Relaxed structures from a DFT study of an O vacancy near the interface of amorphous SiO2 on amorphous InGaZnO4 (model 2)

They can include metastable forms and reference structures, such as a clean host or a free molecule. Learned potentials proposed many of the starting structures, and made any amorphous part.

A periodic cell (Ga20In20O149Si35Zn20), relaxed in r2SCAN:
244
Lattice="11 0 0 0 11 0 0 0 26.7144" pbc="T T T"
O 7.019 1.448 0.145
In 8.424 5.791 0.078
In 0.026 9.014 0.054
Zn 9.049 1.136 0.213
O 3.563 9.022 0.165
O 7.257 3.959 0.539
Zn 10.741 3.501 0.603
O 6.709 6.898 0.728
O 6.84 9.484 0.887
Zn 5.943 0.178 0.998
O 9.773 10.523 0.968
Ga 2.577 10.5 1.091
Zn 2.697 7.541 1.244
O 9.757 7.785 1.272
Zn 2.368 2.529 1.707
O 3.985 6.2 1.668
O 4.263 0.033 1.775
O 9.555 2.388 1.76
O 1.464 9.163 1.797
O 1.035 4.054 2.002
O 1.655 0.824 2.134
O 9.1 5.312 2.066
In 8.518 9.2 2.25
Zn 10.738 6.528 2.321
Zn 10.589 0.705 2.414
In 7.912 3.414 2.56
In 5.738 6.63 2.58
O 1.516 6.816 2.911
O 3.542 3.288 2.959
In 2.853 5.213 3.156
O 6.625 1.957 3.314
O 7.49 7.61 3.434
Ga 4.597 10.223 3.433
O 8.954 10.791 3.506
O 6.772 5.042 3.632
Ga 1.659 8.571 3.613
O 3.572 8.713 3.665
O 6.396 10.145 3.729
In 0.077 3.577 3.786
Ga 8.516 5.964 3.804
Zn 4.845 2.349 3.981
Zn 1.947 0.809 4.23
O 0.164 1.6 4.197
Ga 7.375 0.632 4.401
O 9.151 4.056 4.355
O 4.457 6.225 4.401
O 10.094 6.734 4.371
O 3.904 0.58 4.464
O 0.955 9.996 4.59
O 1.571 4.635 5.014
Zn 10.095 0.053 5.103
Zn 6.916 8.643 5.101
Ga 5.751 5.122 5.314
Ga 3.747 7.689 5.426
O 1.827 7.765 5.503
O 8.646 1.321 5.608
O 4.604 3.604 5.552
O 5.058 8.979 5.938
Ga 2.787 3.567 6.029
In 0.279 6.346 6.048
O 2.347 1.764 6.142
O 6.664 6.73 6.125
O 8.346 9.54 6.062
O 6.202 0.932 6.192
In 8.989 3.239 6.344
O 7.029 4.23 6.431
Ga 1.13 9.477 6.436
In 4.343 0.018 6.48
O 10.983 10.943 6.875
O 9.549 5.326 7.017
O 3.991 6.668 7.019
Zn 6.133 2.646 7.237
O 10.906 3.056 7.196
O 2.728 9.843 7.245
Zn 7.893 0.395 7.263
Ga 0.859 1.498 7.27
Ga 7.743 5.804 7.33
O 10.928 8.314 7.429
Zn 5.575 7.737 7.492
Ga 9.12 8.847 7.536
O 2.816 4.031 7.792
O 8.024 2.289 8.088
O 1.113 6.102 8.105
Ga 2.964 5.833 8.26
O 8.312 7.391 8.343
Zn 10.916 4.544 8.446
O 4.482 0.557 8.556
O 8.472 10.152 8.736
Zn 3.355 2.4 8.765
O 1.657 1.424 8.906
O 5.337 3.01 8.954
O 5.505 8.746 9.046
O 7.112 5.323 9.103
Ga 0.717 7.824 9.216
In 3.603 9.693 9.16
O 2.591 7.835 9.664
Ga 8.636 2.75 9.754
Ga 5.55 4.632 9.791
O 4.029 5.72 9.766
Ga 8.745 6.198 9.816
O 9.543 4.433 9.938
O 10.063 1.63 9.959
Zn 9.968 10.7 9.963
O 0.507 9.525 10.066
O 10.5 6.883 10.237
In 7.184 9.035 10.206
Ga 0.816 2.128 10.359
In 5.216 1.306 10.488
O 3.43 2.331 10.791
O 1.277 3.875 10.854
O 7.429 2.22 11.088
O 7.983 7.255 11.13
O 3.615 10.555 11.078
Ga 3.653 7.109 11.161
O 6.22 10.622 11.34
Zn 0.104 5.249 11.451
O 8.863 9.882 11.461
Ga 3.21 3.987 11.566
O 5.165 4.314 11.577
In 1.658 10.109 11.739
O 0.833 1.025 11.809
O 5.339 7.694 11.847
O 2.857 5.789 12.247
In 9.662 8.092 12.308
In 7.779 0.529 12.424
Zn 6.753 3.583 12.538
O 2.835 8.424 12.471
In 6.798 6.185 12.682
In 4.699 9.58 12.666
O 10.84 6.463 12.863
O 6.165 1.895 13.342
Zn 1.484 7.262 13.334
O 3.002 3.439 13.397
O 0.365 9.182 13.363
In 1.499 2.028 13.45
O 8.151 7.525 13.772
O 2.112 0.043 13.901
O 10.827 3.187 13.934
In 3.525 5.232 14.228
O 8.536 10.902 14.161
O 5.435 10.606 14.279
O 5.34 6.223 14.498
Si 1.026 10.071 14.594
Si 5.608 1.155 14.697
O 2.28 6.662 15.117
O 4.144 1.712 15.261
O 10.88 10.92 15.344
Si 8.355 7.605 15.37
Si 9.326 10.425 15.448
Si 10.789 3.144 15.527
O 1.474 2.563 15.707
O 9.356 8.822 15.683
O 1.737 9.137 15.694
O 6.728 1.544 15.839
Si 5.432 7.168 15.831
O 4.259 8.288 15.769
O 9.418 2.369 15.985
O 9.004 6.279 16.014
O 6.877 7.826 16.023
Si 3.076 2.523 16.148
Si 2.697 7.92 16.077
O 3.738 4.071 16.248
O 10.796 4.463 16.471
Si 8.144 1.554 16.643
O 8.675 0.043 16.797
O 5.055 6.207 17.083
Si 9.707 5.438 17.191
Si 4.694 4.698 17.475
O 3.016 1.929 17.623
O 2.532 7.63 17.647
O 6.045 3.874 17.683
O 8.553 4.655 17.999
O 7.88 2.14 18.127
O 10.46 6.382 18.262
O 0.662 0.84 18.464
Si 7.426 3.632 18.515
Si 1.958 1.798 18.826
O 3.811 4.657 18.802
Si 2.598 7.946 19.226
O 1.386 3.236 19.284
O 9.86 9.787 19.352
O 3.022 9.472 19.542
Si 10.818 0.08 19.64
Si 10.86 6.624 19.813
O 3.686 7.015 19.948
O 1.171 7.558 19.858
O 2.879 1.111 19.963
O 7.215 3.792 20.099
Si 3.834 5.444 20.224
O 9.891 1.165 20.431
O 0.107 5.178 20.527
O 9.734 7.478 20.609
Si 2.561 10.644 20.566
Si 1.246 4.032 20.694
Si 9.296 9.028 20.713
O 0.963 10.554 20.672
O 5.242 5.31 20.941
O 7.701 9.085 21.041
O 2.63 4.79 21.073
Si 6.479 4.404 21.403
O 0.973 2.885 21.801
Si 9.373 0.633 21.884
O 9.826 10.032 21.93
O 7.753 0.568 21.996
O 3.198 10.575 22.016
O 7.447 5.36 22.234
O 5.862 3.185 22.26
Si 7.228 10.033 22.298
O 5.638 9.884 22.368
O 10.029 1.577 23.012
Si 4.393 10.621 23.075
Si 0.479 2.286 23.213
O 9.699 4.998 23.404
O 8.794 7.391 23.356
O 4.894 1.087 23.504
Si 8.308 5.841 23.511
Si 5.324 2.626 23.653
O 7.839 9.723 23.775
O 1.401 1.21 24.021
O 3.972 3.38 24.198
O 0.546 3.495 24.266
O 0.996 6.018 24.283
Si 8.882 8.635 24.393
O 3.847 9.885 24.39
Si 10.837 4.909 24.518
O 6.492 2.848 24.761
O 3.282 7.309 24.829
O 10.329 9.125 24.831
O 7.598 5.587 24.909
Si 2.1 6.363 25.413
O 5.622 8.351 25.433
Si 4.03 8.641 25.388
Si 1.236 1.246 25.652
Si 3.484 3.512 25.733
O 8.188 8.127 25.8
O 2.765 4.94 25.949
O 10.274 4.924 26.058
O 10.817 1.815 26.186
O 1.567 10.784 26.247
O 2.413 2.336 26.251
Si 6.396 2.91 26.381
Si 6.761 8.248 26.545
O 1.336 7.147 26.599
O 4.786 3.161 26.678

A periodic cell (Ga20In20O149Si35Zn20, charge +2), relaxed in HSE06:
244
Lattice="11 0 0 0 11 0 0 0 26.7144" pbc="T T T"
In 8.36 5.707 0.001
In 0.02 9.044 0.039
O 6.981 1.424 0.149
Zn 9.029 1.165 0.182
O 3.585 9.034 0.155
O 7.248 3.912 0.522
Zn 10.746 3.524 0.569
O 6.715 6.852 0.711
Zn 5.886 0.08 0.853
O 6.838 9.431 0.873
O 9.757 10.562 0.94
Ga 2.577 10.513 1.065
Zn 2.699 7.563 1.213
O 9.815 7.879 1.325
Zn 2.377 2.568 1.679
O 3.993 6.24 1.69
O 4.253 0.052 1.753
O 9.571 2.418 1.768
O 1.49 9.185 1.793
O 1.036 4.092 1.976
O 9.088 5.349 2.013
O 1.642 0.856 2.105
In 8.539 9.246 2.216
Zn 10.763 6.543 2.263
Zn 10.591 0.735 2.373
In 7.933 3.453 2.545
In 5.751 6.668 2.558
O 1.523 6.837 2.931
O 3.464 3.302 3.039
In 2.863 5.254 3.142
O 6.649 2.052 3.368
O 7.483 7.664 3.401
Ga 4.595 10.271 3.411
O 8.982 10.825 3.494
O 6.795 5.099 3.599
Ga 1.674 8.595 3.597
In 0.09 3.591 3.73
Ga 8.53 6.025 3.731
O 3.576 8.765 3.698
O 6.387 10.216 3.735
Zn 4.85 2.395 3.983
Zn 1.958 0.791 4.126
Ga 7.421 0.674 4.337
O 0.242 1.653 4.261
O 9.191 4.076 4.326
O 4.452 6.256 4.416
O 10.086 6.761 4.357
O 3.874 0.618 4.455
O 0.959 10.008 4.588
O 1.548 4.665 5.024
Zn 10.139 0.12 5.099
Zn 6.921 8.699 5.055
Ga 5.79 5.164 5.262
Ga 3.757 7.718 5.435
O 1.833 7.794 5.524
O 8.645 1.337 5.599
O 4.641 3.671 5.564
O 5.069 9.017 5.936
Ga 2.821 3.678 6.01
In 0.305 6.36 5.984
O 6.667 6.758 6.091
O 8.324 9.592 6.068
O 6.172 0.983 6.23
In 9.024 3.245 6.3
O 7.099 4.256 6.349
In 4.35 0.027 6.436
O 2.515 1.863 6.353
Ga 1.143 9.499 6.424
O 0.053 10.998 6.89
O 9.592 5.349 6.988
O 3.982 6.779 7.09
Zn 7.858 0.413 7.219
Zn 6.157 2.733 7.174
Ga 7.784 5.828 7.233
Ga 0.932 1.535 7.301
O 10.874 3.022 7.284
O 2.733 9.888 7.254
O 10.916 8.362 7.426
Zn 5.62 7.786 7.463
Ga 9.109 8.871 7.507
O 2.835 4.163 7.778
O 8.022 2.319 8.083
O 1.098 6.143 8.138
Ga 2.983 5.928 8.33
O 8.291 7.42 8.292
Zn 10.889 4.595 8.388
O 4.432 0.582 8.539
Zn 3.41 2.427 8.47
O 8.447 10.165 8.73
O 5.31 3.074 8.914
O 1.726 1.575 8.989
O 7.13 5.33 8.97
O 5.495 8.808 9.027
In 3.579 9.673 9.138
Ga 0.658 7.81 9.177
O 2.568 7.788 9.648
Ga 8.577 2.738 9.761
Ga 5.619 4.673 9.808
Ga 8.65 6.215 9.757
O 4.055 5.675 9.884
O 9.505 4.433 9.985
Zn 9.915 10.662 9.955
O 9.976 1.6 10.092
O 0.471 9.507 10.066
O 10.391 6.922 10.217
In 7.161 9.101 10.168
In 5.286 1.259 10.289
Ga 0.701 2.123 10.363
O 1.248 3.848 10.867
O 7.321 2.092 11.031
O 3.512 10.619 11.022
O 7.889 7.277 11.089
Ga 3.577 7.124 11.174
O 4.288 2.827 11.293
Zn 10.918 5.205 11.359
O 6.155 10.624 11.353
O 8.817 9.841 11.475
O 6.231 4.845 11.598
Ga 2.925 3.973 11.675
In 1.578 10.092 11.731
O 0.975 1.078 11.806
O 5.204 7.889 11.796
In 9.648 8.027 12.235
Zn 6.013 3.164 12.341
O 3.031 5.73 12.326
O 2.738 8.408 12.431
In 7.731 0.482 12.454
In 6.554 6.576 12.614
In 4.544 9.718 12.641
O 10.841 6.414 12.793
Zn 1.432 7.239 13.374
O 0.302 9.113 13.35
O 6.218 1.787 13.539
O 2.76 3.432 13.481
In 1.362 1.915 13.607
O 8.169 7.279 13.724
O 2.038 10.947 13.904
O 10.686 3.016 14.062
O 8.462 10.826 14.179
O 5.316 10.518 14.328
In 3.44 5.139 14.364
O 5.353 6.095 14.402
Si 0.961 9.967 14.603
Si 5.545 1.03 14.829
O 2.215 6.597 15.133
O 4.068 1.644 15.288
Si 8.351 7.454 15.333
O 10.815 10.813 15.345
Si 9.258 10.315 15.448
O 9.324 8.7 15.573
Si 10.682 2.997 15.655
O 4.246 8.14 15.676
O 1.716 9.048 15.677
O 1.406 2.444 15.8
Si 5.432 7.046 15.76
O 6.858 7.733 15.913
O 6.626 1.344 16.004
O 8.971 6.154 16.02
O 9.335 2.206 16.117
Si 2.691 7.851 16.082
Si 3.014 2.428 16.223
O 3.681 3.981 16.276
O 10.719 4.334 16.552
Si 8.067 1.374 16.766
O 8.612 10.861 16.824
O 5.092 6.052 16.974
Si 9.621 5.322 17.242
Si 4.656 4.605 17.508
O 2.607 7.591 17.646
O 3.014 1.864 17.697
O 5.947 3.717 17.772
O 8.436 4.521 17.962
O 7.804 1.99 18.229
O 10.334 6.289 18.301
O 0.655 0.806 18.514
Si 7.357 3.498 18.57
O 3.734 4.715 18.787
Si 1.944 1.754 18.903
Si 2.578 7.928 19.229
O 1.393 3.208 19.316
O 9.837 9.766 19.373
O 2.982 9.457 19.521
Si 10.805 0.041 19.685
Si 10.819 6.59 19.821
O 1.12 7.531 19.755
O 2.856 1.072 20.04
O 3.636 7.019 20.011
O 7.215 3.72 20.14
Si 3.81 5.446 20.242
O 9.888 1.138 20.46
O 0.12 5.166 20.543
O 9.726 7.462 20.63
Si 2.537 10.588 20.598
Si 1.248 4.016 20.72
Si 9.277 9.007 20.734
O 0.943 10.496 20.704
O 5.255 5.296 20.865
O 2.638 4.758 21.101
O 7.686 9.065 21.054
Si 6.471 4.406 21.4
O 0.953 2.876 21.817
Si 9.359 0.614 21.908
O 9.803 10.011 21.949
O 7.744 0.549 22.018
O 3.175 10.458 22.037
O 7.446 5.389 22.18
O 5.834 3.227 22.282
Si 7.223 10.014 22.311
O 5.635 9.876 22.373
O 10.016 1.559 23.032
Si 4.386 10.605 23.065
Si 0.455 2.285 23.224
O 4.834 1.101 23.429
O 9.681 4.995 23.384
O 8.8 7.383 23.353
Si 8.294 5.841 23.472
Si 5.283 2.62 23.642
O 7.821 9.697 23.792
O 1.393 1.224 24.03
O 3.945 3.38 24.199
O 0.518 3.499 24.27
O 0.979 6.022 24.276
Si 8.88 8.619 24.391
O 3.896 9.913 24.423
Si 10.816 4.918 24.496
O 6.444 2.795 24.764
O 7.549 5.56 24.844
O 3.258 7.333 24.811
O 10.314 9.128 24.836
Si 2.085 6.379 25.394
O 5.621 8.303 25.433
Si 4.04 8.636 25.378
Si 1.228 1.268 25.651
Si 3.469 3.534 25.725
O 8.203 8.074 25.798
O 2.764 4.966 25.941
O 10.244 4.94 26.033
O 10.812 1.831 26.191
O 1.56 10.805 26.244
O 2.396 2.365 26.26
Si 6.358 2.876 26.376
Si 6.771 8.197 26.526
O 1.332 7.16 26.59
O 4.76 3.174 26.685

A periodic cell (Ga20In20O149Si35Zn20, charge +2), relaxed in HSE06:
244
Lattice="11 0 0 0 11 0 0 0 26.7144" pbc="T T T"
In 8.343 5.728 -0.001
In 0.01 9.059 0.038
O 6.97 1.44 0.137
Zn 9.02 1.175 0.181
O 3.564 9.056 0.155
O 7.23 3.933 0.519
Zn 10.726 3.54 0.573
O 6.694 6.871 0.707
Zn 5.877 0.102 0.857
O 6.829 9.45 0.873
O 9.754 10.575 0.945
Ga 2.56 10.54 1.077
Zn 2.685 7.588 1.224
O 9.798 7.883 1.313
Zn 2.359 2.59 1.686
O 3.969 6.261 1.713
O 4.246 0.057 1.757
O 9.542 2.432 1.754
O 1.476 9.203 1.802
O 1.012 4.113 1.986
O 9.06 5.363 2.018
O 1.645 0.877 2.127
In 8.526 9.246 2.212
Zn 10.741 6.556 2.27
Zn 10.583 0.753 2.373
In 7.908 3.461 2.538
In 5.735 6.678 2.56
O 3.445 3.327 3.049
O 1.495 6.859 2.952
In 2.832 5.274 3.164
O 6.624 2.052 3.353
O 7.459 7.665 3.407
Ga 4.569 10.271 3.415
O 8.949 10.817 3.491
O 6.759 5.104 3.607
Ga 1.656 8.619 3.608
In 0.065 3.607 3.739
Ga 8.503 6.027 3.739
O 3.553 8.767 3.719
O 6.357 10.204 3.752
Zn 4.825 2.393 3.973
Zn 1.931 0.845 4.193
O 0.166 1.653 4.212
Ga 7.395 0.671 4.32
O 9.161 4.094 4.327
O 4.412 6.258 4.448
O 10.059 6.768 4.368
O 3.872 0.622 4.458
O 0.941 10.022 4.61
O 1.522 4.67 5.045
Zn 10.105 0.121 5.094
Zn 6.887 8.699 5.068
Ga 5.754 5.171 5.27
Ga 3.721 7.713 5.47
O 8.611 1.349 5.579
O 4.617 3.655 5.585
O 1.807 7.801 5.559
Ga 2.787 3.634 6.019
In 0.271 6.366 5.995
O 5.024 9.011 5.972
O 6.627 6.776 6.105
O 8.298 9.594 6.07
O 6.142 0.979 6.227
O 2.373 1.832 6.2
In 8.99 3.258 6.292
In 4.316 0.036 6.445
O 7.067 4.285 6.36
Ga 1.11 9.514 6.445
O 0 0.005 6.898
O 9.545 5.37 7.01
Zn 6.102 2.744 7.116
O 3.953 6.749 7.147
Zn 7.834 0.424 7.2
Ga 0.886 1.55 7.29
O 10.831 3.043 7.291
Ga 7.735 5.846 7.255
O 2.697 9.911 7.281
O 10.885 8.368 7.448
Zn 5.583 7.787 7.491
Ga 9.081 8.886 7.515
O 2.795 4.1 7.793
O 8.001 2.331 8.043
O 1.058 6.144 8.164
Ga 2.917 5.873 8.333
O 8.254 7.44 8.309
Zn 10.834 4.604 8.414
O 4.413 0.614 8.545
Zn 3.391 2.478 8.722
O 8.402 10.18 8.73
O 5.354 3.107 8.885
O 1.681 1.582 8.968
O 7.023 5.413 9.021
O 5.451 8.806 9.053
Ga 0.621 7.827 9.2
In 3.554 9.713 9.158
Ga 8.566 2.742 9.715
O 2.54 7.799 9.684
Ga 8.61 6.241 9.766
Ga 5.58 4.652 9.855
Zn 9.877 10.676 9.942
O 9.428 4.462 9.982
O 3.845 5.484 9.989
O 9.966 1.613 10.068
O 0.442 9.535 10.066
In 5.429 1.31 10.2
O 10.341 6.952 10.242
In 7.123 9.107 10.176
Ga 0.677 2.167 10.345
O 1.139 3.937 10.806
O 7.316 2.057 10.92
O 3.915 2.72 10.961
O 3.461 10.6 11.04
O 7.805 7.247 11.113
Ga 2.897 4.252 11.334
Ga 3.432 7.251 11.265
Zn 10.832 5.258 11.417
O 6.112 10.633 11.351
O 8.759 9.85 11.461
O 5.882 4.73 11.719
In 1.527 10.165 11.73
O 0.965 1.166 11.81
O 5.115 7.872 11.825
O 2.77 5.855 12.331
In 9.549 8.075 12.265
In 7.677 0.589 12.394
Zn 5.099 3.148 12.545
O 2.673 8.503 12.527
In 6.463 6.504 12.599
In 4.522 9.762 12.659
O 10.729 6.483 12.844
O 3.135 3.493 13.296
O 0.253 9.226 13.339
O 6.037 1.82 13.429
Zn 1.312 7.335 13.42
In 1.555 2.071 13.515
O 8.049 7.292 13.722
O 2.04 0.054 13.898
O 10.867 3.217 13.945
O 8.468 0.019 14.109
In 3.362 5.25 14.326
O 5.274 6.166 14.421
O 5.327 10.537 14.358
Si 0.945 10.083 14.579
Si 5.528 1.072 14.797
O 2.14 6.662 15.155
O 4.058 1.681 15.292
Si 8.279 7.536 15.315
O 10.796 10.911 15.325
Si 9.235 10.437 15.368
Si 10.734 3.138 15.535
O 9.225 8.82 15.454
O 1.668 9.131 15.65
O 1.458 2.563 15.712
O 4.18 8.22 15.676
Si 5.365 7.128 15.772
O 6.655 1.494 15.892
O 9.367 2.341 15.944
O 6.801 7.792 15.938
O 8.983 6.296 16.031
Si 2.626 7.933 16.083
Si 3.03 2.495 16.227
O 3.688 4.043 16.261
O 10.737 4.448 16.473
Si 8.103 1.525 16.646
O 8.606 0.001 16.744
O 5.002 6.161 17.001
Si 9.667 5.436 17.214
Si 4.665 4.674 17.486
O 2.518 7.685 17.646
O 2.979 1.914 17.687
O 6.012 3.85 17.665
O 8.496 4.653 17.978
O 7.869 2.132 18.116
O 10.427 6.37 18.271
O 0.631 0.856 18.503
Si 7.391 3.616 18.512
O 3.791 4.678 18.805
Si 1.917 1.802 18.899
Si 2.572 7.973 19.238
O 1.368 3.256 19.311
O 9.817 9.809 19.354
O 2.995 9.494 19.548
Si 10.784 0.085 19.672
Si 10.831 6.64 19.823
O 1.142 7.57 19.834
O 3.662 7.032 19.931
O 2.836 1.117 20.029
O 7.169 3.78 20.081
Si 3.813 5.468 20.232
O 9.866 1.176 20.453
O 0.089 5.204 20.538
O 9.706 7.501 20.598
Si 2.524 10.636 20.599
Si 1.224 4.062 20.717
Si 9.258 9.046 20.715
O 0.928 10.537 20.684
O 5.23 5.338 20.921
O 7.668 9.101 21.041
O 2.612 4.818 21.078
Si 6.462 4.429 21.387
O 0.944 2.92 21.818
Si 9.345 0.645 21.903
O 9.791 10.043 21.932
O 7.73 0.578 22.02
O 3.155 10.526 22.043
O 7.46 5.39 22.164
O 5.847 3.232 22.262
Si 7.205 10.043 22.305
O 5.616 9.906 22.366
O 10.009 1.589 23.024
Si 4.373 10.638 23.068
Si 0.448 2.314 23.222
O 8.787 7.401 23.342
O 4.837 1.126 23.444
O 9.68 5.017 23.386
Si 8.29 5.856 23.464
Si 5.287 2.648 23.633
O 7.808 9.715 23.781
O 1.381 1.248 24.026
O 3.948 3.409 24.189
O 0.512 3.521 24.276
O 0.97 6.044 24.283
Si 8.864 8.635 24.384
O 3.875 9.935 24.418
Si 10.809 4.939 24.504
O 6.447 2.828 24.756
O 7.541 5.579 24.836
O 3.246 7.356 24.811
O 10.297 9.143 24.835
Si 2.078 6.399 25.399
O 5.604 8.334 25.433
Si 4.022 8.663 25.379
Si 1.218 1.29 25.649
Si 3.463 3.553 25.716
O 8.183 8.09 25.79
O 2.762 4.986 25.938
O 10.23 4.961 26.038
O 10.803 1.85 26.19
O 1.55 10.829 26.248
O 2.386 2.388 26.254
Si 6.35 2.894 26.367
Si 6.754 8.217 26.524
O 1.325 7.177 26.597
O 4.752 3.186 26.675

A periodic cell (Ga20In20O149Si35Zn20, charge +1, net moment 1 μB), relaxed in HSE06:
244
Lattice="11 0 0 0 11 0 0 0 26.7144" pbc="T T T"
O 6.995 1.402 0.15
In 0.046 9.045 0.058
Zn 9.048 1.157 0.192
O 3.6 9.043 0.158
O 7.261 3.892 0.505
Zn 10.753 3.521 0.585
O 6.715 6.837 0.7
Zn 5.915 0.066 0.889
O 6.873 9.42 0.875
O 9.787 10.561 0.95
Ga 2.595 10.527 1.089
Zn 2.72 7.572 1.229
O 9.84 7.88 1.338
O 9.564 2.409 1.745
Zn 2.383 2.574 1.703
O 4.011 6.242 1.689
O 4.277 0.044 1.77
O 1.508 9.19 1.801
O 1.038 4.094 1.992
O 9.094 5.345 2.002
O 1.674 0.861 2.132
In 8.565 9.243 2.232
Zn 10.782 6.539 2.276
Zn 10.611 0.747 2.394
In 7.945 3.446 2.545
In 5.77 6.667 2.562
O 1.547 6.847 2.932
O 3.498 3.318 3.03
In 2.885 5.264 3.156
O 6.662 2.043 3.364
O 7.506 7.656 3.4
Ga 4.615 10.27 3.436
O 8.994 10.828 3.496
O 6.806 5.093 3.595
Ga 1.691 8.607 3.61
Ga 8.546 6.013 3.732
O 3.595 8.762 3.69
O 6.413 10.209 3.732
In 0.117 3.613 3.771
Zn 4.865 2.395 3.992
Zn 1.974 0.834 4.203
O 0.218 1.654 4.223
O 9.198 4.078 4.32
O 10.115 6.738 4.349
Ga 7.434 0.674 4.35
O 4.476 6.264 4.407
O 3.913 0.619 4.474
O 0.983 10.024 4.599
O 1.579 4.68 5.028
Zn 10.142 0.112 5.112
Zn 6.946 8.695 5.067
Ga 5.801 5.172 5.268
Ga 3.778 7.726 5.431
O 1.855 7.809 5.524
O 8.661 1.348 5.6
O 4.651 3.673 5.567
O 5.082 9.028 5.931
Ga 2.832 3.662 6.023
In 0.316 6.381 6.01
O 8.366 9.599 6.047
O 6.683 6.775 6.082
O 6.194 0.993 6.232
O 2.446 1.854 6.232
In 9.037 3.259 6.308
O 7.108 4.276 6.346
Ga 1.166 9.516 6.438
In 4.38 0.041 6.471
O 0.064 0.006 6.895
O 9.604 5.356 6.988
O 4.011 6.757 7.059
Zn 7.88 0.437 7.237
Zn 6.168 2.753 7.182
Ga 7.798 5.846 7.237
Ga 0.943 1.549 7.301
O 10.9 3.046 7.266
O 2.756 9.92 7.268
O 10.932 8.36 7.407
Zn 5.623 7.79 7.472
Ga 9.124 8.891 7.511
O 2.865 4.139 7.789
O 8.03 2.344 8.058
O 1.128 6.136 8.114
Ga 3.012 5.924 8.316
O 8.313 7.434 8.278
Zn 10.903 4.595 8.421
O 4.469 0.64 8.579
Zn 3.449 2.478 8.62
O 8.435 10.171 8.724
O 5.36 3.116 8.931
O 1.762 1.571 8.971
O 7.133 5.375 8.97
O 5.509 8.863 8.995
Ga 0.673 7.807 9.171
In 3.596 9.73 9.168
O 2.577 7.814 9.616
Ga 8.586 2.732 9.75
O 4.109 5.727 9.842
Ga 8.661 6.234 9.752
Ga 5.655 4.695 9.856
O 9.998 1.585 9.975
O 9.483 4.432 9.972
O 0.447 9.495 10.043
Zn 9.889 10.652 9.982
O 10.413 6.892 10.189
In 7.137 9.124 10.203
In 5.395 1.352 10.325
Ga 0.7 2.08 10.341
O 1.163 3.847 10.759
O 7.366 2.033 10.973
O 3.46 10.611 11.048
Ga 3.576 7.131 11.137
O 7.913 7.289 11.097
O 4.171 2.862 11.229
Zn 10.864 5.199 11.362
O 6.121 10.636 11.378
O 8.784 9.858 11.486
O 6.254 4.806 11.631
Ga 2.777 3.97 11.667
O 5.21 7.905 11.732
In 1.544 10.043 11.729
O 0.899 1.028 11.791
O 2.928 5.744 12.243
In 9.634 8.048 12.29
O 2.726 8.382 12.437
In 7.698 0.54 12.464
In 6.561 6.587 12.596
In 4.518 9.709 12.639
Zn 5.519 3.378 12.673
O 10.821 6.408 12.798
Zn 1.52 7.046 13.328
O 0.234 9.146 13.296
O 2.533 3.434 13.428
O 6.112 1.794 13.482
In 1.276 1.838 13.615
O 8.14 7.342 13.759
O 2.016 10.898 13.921
O 10.603 2.949 14.064
O 8.464 10.877 14.181
In 3.682 5.019 14.261
O 5.284 10.516 14.335
O 5.417 6.365 14.374
Si 0.921 9.909 14.582
Si 5.493 1.039 14.805
O 2.392 6.494 15.065
O 4.017 1.668 15.261
Si 8.314 7.505 15.369
Si 9.248 10.342 15.449
O 10.819 10.799 15.357
O 9.322 8.728 15.585
O 1.621 8.894 15.603
Si 10.652 2.998 15.653
O 1.353 2.444 15.821
Si 5.426 7.174 15.794
O 4.218 8.247 15.8
O 6.597 1.363 15.965
O 8.914 6.186 16.047
Si 2.675 7.772 16.044
O 6.863 7.833 16.029
O 9.308 2.227 16.165
Si 2.967 2.433 16.224
O 3.62 3.968 16.334
O 10.69 4.366 16.508
Si 8.024 1.387 16.758
O 8.58 10.878 16.822
O 5.049 6.074 16.92
Si 9.605 5.338 17.231
Si 4.652 4.624 17.473
O 2.494 7.509 17.613
O 2.988 1.794 17.673
O 5.979 3.763 17.657
O 8.466 4.513 17.998
O 7.74 1.991 18.227
O 10.335 6.298 18.291
O 0.638 0.784 18.523
Si 7.328 3.517 18.534
O 3.841 4.681 18.834
Si 1.94 1.721 18.891
Si 2.542 7.893 19.18
O 1.413 3.187 19.304
O 9.828 9.742 19.386
O 2.937 9.432 19.454
Si 10.797 0.018 19.692
Si 10.807 6.566 19.817
O 1.116 7.496 19.793
O 2.849 1.038 20.033
O 3.641 7.02 19.953
O 7.1 3.762 20.092
Si 3.82 5.46 20.256
O 9.884 1.115 20.472
O 0.093 5.126 20.519
O 9.717 7.435 20.637
Si 2.531 10.544 20.565
Si 1.246 4.002 20.7
Si 9.278 8.983 20.747
O 0.938 10.47 20.709
O 5.213 5.359 21.003
O 2.614 4.781 21.079
O 7.689 9.048 21.077
Si 6.446 4.423 21.409
O 0.968 2.862 21.808
Si 9.372 0.593 21.926
O 7.757 0.533 22.049
O 9.81 9.988 21.962
O 3.199 10.383 21.991
O 7.49 5.36 22.161
O 5.848 3.219 22.285
Si 7.238 9.997 22.338
O 5.654 9.857 22.403
O 10.041 1.543 23.039
Si 4.379 10.582 23.047
Si 0.48 2.275 23.222
O 4.795 1.096 23.378
O 9.716 4.989 23.38
O 8.817 7.367 23.354
Si 8.32 5.82 23.461
Si 5.278 2.6 23.631
O 7.844 9.678 23.815
O 1.416 1.217 24.032
O 3.954 3.372 24.202
O 0.549 3.494 24.262
O 1.006 6.017 24.287
Si 8.903 8.594 24.403
O 3.885 9.907 24.413
Si 10.845 4.91 24.499
O 6.44 2.741 24.757
O 7.567 5.528 24.827
O 3.285 7.328 24.824
O 10.335 9.102 24.851
Si 2.11 6.377 25.408
O 5.641 8.327 25.435
Si 4.054 8.643 25.384
Si 1.245 1.267 25.657
Si 3.485 3.527 25.731
O 8.219 8.037 25.801
O 2.788 4.962 25.949
O 10.26 4.929 26.029
O 10.828 1.832 26.183
O 2.408 2.365 26.265
O 1.581 10.809 26.257
Si 6.37 2.849 26.371
Si 6.788 8.188 26.529
O 1.356 7.159 26.599
O 4.776 3.161 26.684
In 8.364 5.688 26.708
